Relaxed surfaces of GaBi (F-43m)

Miller indices refer to the conventional cell with roughly a = 6.3 Å. A slab's termination, or an adsorbate's site, needn't be the most stable one. Unless it was free, the lattice is the bulk crystal's, which may come from another functional.

A (110) slab (7 Bi and 7 Ga atoms), relaxed in r2SCAN+rVV10:
14
Lattice="4.4673 0 0 0 6.3178 0 0 0 27.862" pbc="T T F"
Bi 0 0.125 6.939
Ga 2.234 5.112 7.759
Ga 0 1.433 9.362
Bi 2.234 3.034 9.498
Ga 2.234 4.66 11.711
Bi 0 6.249 11.674
Ga 0 1.493 13.931
Bi 2.234 3.075 13.931
Ga 2.234 4.66 16.151
Bi 0 6.249 16.188
Bi 2.234 3.034 18.364
Ga 0 1.433 18.5
Ga 2.234 5.112 20.103
Bi 0 0.125 20.923

A (100) slab (10 Bi and 10 Ga atoms), relaxed in r2SCAN+rVV10:
20
Lattice="6.3178 0 0 0 6.3178 0 0 0 30.2544" pbc="T T F"
Ga 4.738 1.579 8.598
Bi 0.264 3.417 8.682
Bi 2.895 6.06 8.682
Ga 1.579 1.579 10.369
Ga 4.738 4.738 10.357
Bi 6.303 0.008 11.974
Bi 3.173 3.15 11.974
Ga 1.579 4.738 13.526
Ga 4.738 1.579 13.567
Bi 3.143 0 15.127
Bi 0.016 3.159 15.127
Ga 1.579 1.579 16.729
Ga 4.738 4.738 16.687
Bi 3.173 3.167 18.28
Bi 6.303 6.309 18.28
Ga 4.738 1.579 19.898
Ga 1.579 4.738 19.886
Bi 2.895 0.258 21.573
Bi 0.264 2.901 21.573
Ga 4.738 4.738 21.656

A (331) slab (11 Bi and 11 Ga atoms), relaxed in r2SCAN+rVV10 with the first 10 atoms held:
22
Lattice="4.4673 0 0 2.2337 9.7363 0 0 0 29.3163" pbc="T T F"
Bi 4.467 1.025 11.578
Ga 4.467 9.224 11.941
Bi 2.234 4.612 13.028
Ga 4.467 3.075 13.39
Bi 4.467 8.199 14.477
Ga 2.234 6.662 14.839
Bi 4.467 2.05 15.926
Ga 2.234 0.512 16.289
Bi 2.234 5.637 17.376
Ga 4.467 4.1 17.738
Bi 4.467 0.174 7.056
Ga 4.467 8.811 8.129
Bi 2.234 3.655 8.398
Ga 4.467 2.139 9.025
Bi 4.467 7.089 10.235
Ga 2.234 5.472 10.385
Bi 4.467 9.068 18.796
Ga 2.234 7.556 19.335
Ga 2.234 1.585 20.257
Bi 4.467 3.108 20.371
Ga 4.467 5.527 21.603
Bi 2.234 6.993 22.047

A (311) slab (16 Bi and 16 Ga atoms), relaxed in r2SCAN+rVV10 with the first 14 atoms held:
32
Lattice="7.7377 0 0 2.5792 8.5543 0 0 0 29.699" pbc="T T F"
Bi 5.158 0.778 11.516
Bi 6.448 5.055 11.516
Ga 5.158 3.111 12.945
Ga 6.448 7.388 12.945
Bi 2.579 3.888 13.421
Bi 3.869 8.165 13.421
Ga 1.29 1.944 14.85
Ga 2.579 6.221 14.85
Bi 6.448 2.722 15.326
Bi 7.738 6.999 15.326
Ga 5.158 0.778 16.754
Ga 6.448 5.055 16.754
Bi 2.579 1.555 17.231
Bi 3.869 5.832 17.231
Bi 6.194 7.486 7.463
Bi 5.92 2.794 7.781
Ga 8.567 6.745 8.223
Ga 5.43 5.227 8.954
Ga 3.99 1.271 9.052
Bi 1.107 2.027 9.258
Bi 2.846 6.11 9.856
Ga 0.069 0.156 10.99
Ga 8.977 4.114 11.022
Ga 2.803 3.843 18.726
Ga 3.927 8.122 18.741
Bi 7.882 4.608 19.103
Bi 6.364 0.4 19.225
Ga 5.976 2.969 20.089
Ga 7.167 7.034 20.058
Ga 3.425 1.26 20.752
Bi 3.799 4 21.308
Bi 4.78 7.342 21.281
